Relaxed point defects in ZnTi3N2 (P63/mmc)

Each is one defect in a periodic cell, named by the atoms that it adds and removes. Nearby atoms may have rearranged, and its site needn't be the most stable one. Unless it was free, the lattice is the bulk crystal's, which may come from another functional.

One N vacancy (N35Ti54Zn18), relaxed in r2SCAN:
107
Lattice="-9.0709 0 0 4.5355 -7.8557 0 0 0 17.9776" pbc="T T T"
N 0 -6.978 1.248
N -6.051 -1.748 1.248
N -3.02 -1.748 1.248
N -3.021 -6.984 1.251
N 3.021 -6.984 1.251
N -4.535 -4.361 1.251
N -1.515 -4.366 1.254
N 1.515 -4.366 1.254
N 0 -1.742 1.254
Ti -4.535 -6.11 2.282
Ti -1.511 -6.112 2.309
Ti 1.511 -6.112 2.309
Ti -6.046 -3.49 2.309
Ti -3.025 -3.49 2.309
Ti 0 -3.491 2.28
Ti -7.557 -0.872 2.309
Ti -4.535 -0.873 2.276
Ti -1.514 -0.872 2.309
Zn -4.535 -7.804 4.487
Zn -6.002 -5.263 4.487
Zn -3.069 -5.263 4.487
Zn 0 -5.201 4.487
Zn -4.535 -2.552 4.485
Zn -1.48 -2.637 4.487
Zn 1.48 -2.637 4.487
Zn -5.99 -0.033 4.485
Zn -3.081 -0.033 4.485
Ti -4.535 -6.11 6.708
Ti -1.514 -6.116 6.655
Ti 1.514 -6.116 6.655
Ti -6.041 -3.49 6.655
Ti -3.03 -3.49 6.655
Ti 0 -3.491 6.686
Ti -7.555 -0.868 6.655
Ti -4.535 -0.873 6.719
Ti -1.516 -0.868 6.655
N -3.023 -6.983 7.743
N 0 -6.98 7.73
N 3.023 -6.983 7.743
N -4.535 -4.364 7.743
N -1.517 -4.367 7.732
N 1.517 -4.367 7.732
N -6.049 -1.747 7.73
N -3.022 -1.747 7.73
N 0 -1.74 7.732
Ti -2.986 -5.216 8.934
Ti 2.986 -5.216 8.934
Ti 0 -0.043 8.934
Ti -1.529 -7.845 8.997
Ti 1.529 -7.845 8.997
Ti 0 -5.245 8.986
Ti -7.552 -2.615 8.986
Ti -4.535 -2.639 8.997
Ti -1.519 -2.615 8.986
N -1.514 -6.111 10.236
N 1.514 -6.111 10.236
N -6.045 -3.493 10.236
N -3.026 -3.493 10.236
N 0 -3.491 10.242
N -7.56 -0.87 10.236
N -4.535 -0.873 10.24
N -1.511 -0.87 10.236
Ti -3.006 -6.993 11.324
Ti 0 -6.988 11.293
Ti 3.006 -6.993 11.324
Ti -1.534 -4.377 11.278
Ti 1.534 -4.377 11.278
Ti -4.535 -4.344 11.324
Ti -6.043 -1.743 11.293
Ti -3.028 -1.743 11.293
Ti 0 -1.72 11.278
Zn -3.019 -5.234 13.488
Zn 0 -5.242 13.472
Zn 3.019 -5.234 13.488
Zn -7.555 -2.616 13.472
Zn -4.535 -2.602 13.481
Zn -1.516 -2.616 13.472
Zn -6.033 -0.008 13.481
Zn -3.038 -0.008 13.481
Zn 0 -0.005 13.488
Ti -3.022 -6.984 15.673
Ti 0 -6.982 15.67
Ti 3.022 -6.984 15.673
Ti -4.535 -4.362 15.673
Ti -1.512 -4.364 15.671
Ti 1.512 -4.364 15.671
Ti -6.048 -1.746 15.67
Ti -3.023 -1.746 15.67
Ti 0 -1.746 15.671
N -4.535 -6.11 16.717
N -1.511 -6.11 16.72
N 1.511 -6.11 16.72
N -6.048 -3.491 16.72
N -3.023 -3.491 16.72
N 0 -3.491 16.719
N -7.559 -0.873 16.72
N -4.535 -0.873 16.717
N -1.512 -0.873 16.72
Ti -1.515 -7.854 17.973
Ti 1.515 -7.854 17.973
Ti -3.021 -5.235 17.976
Ti 0 -5.24 17.973
Ti 3.021 -5.235 17.976
Ti -7.557 -2.617 17.973
Ti -4.535 -2.622 17.973
Ti -1.514 -2.617 17.973
Ti 0 -0.003 17.976
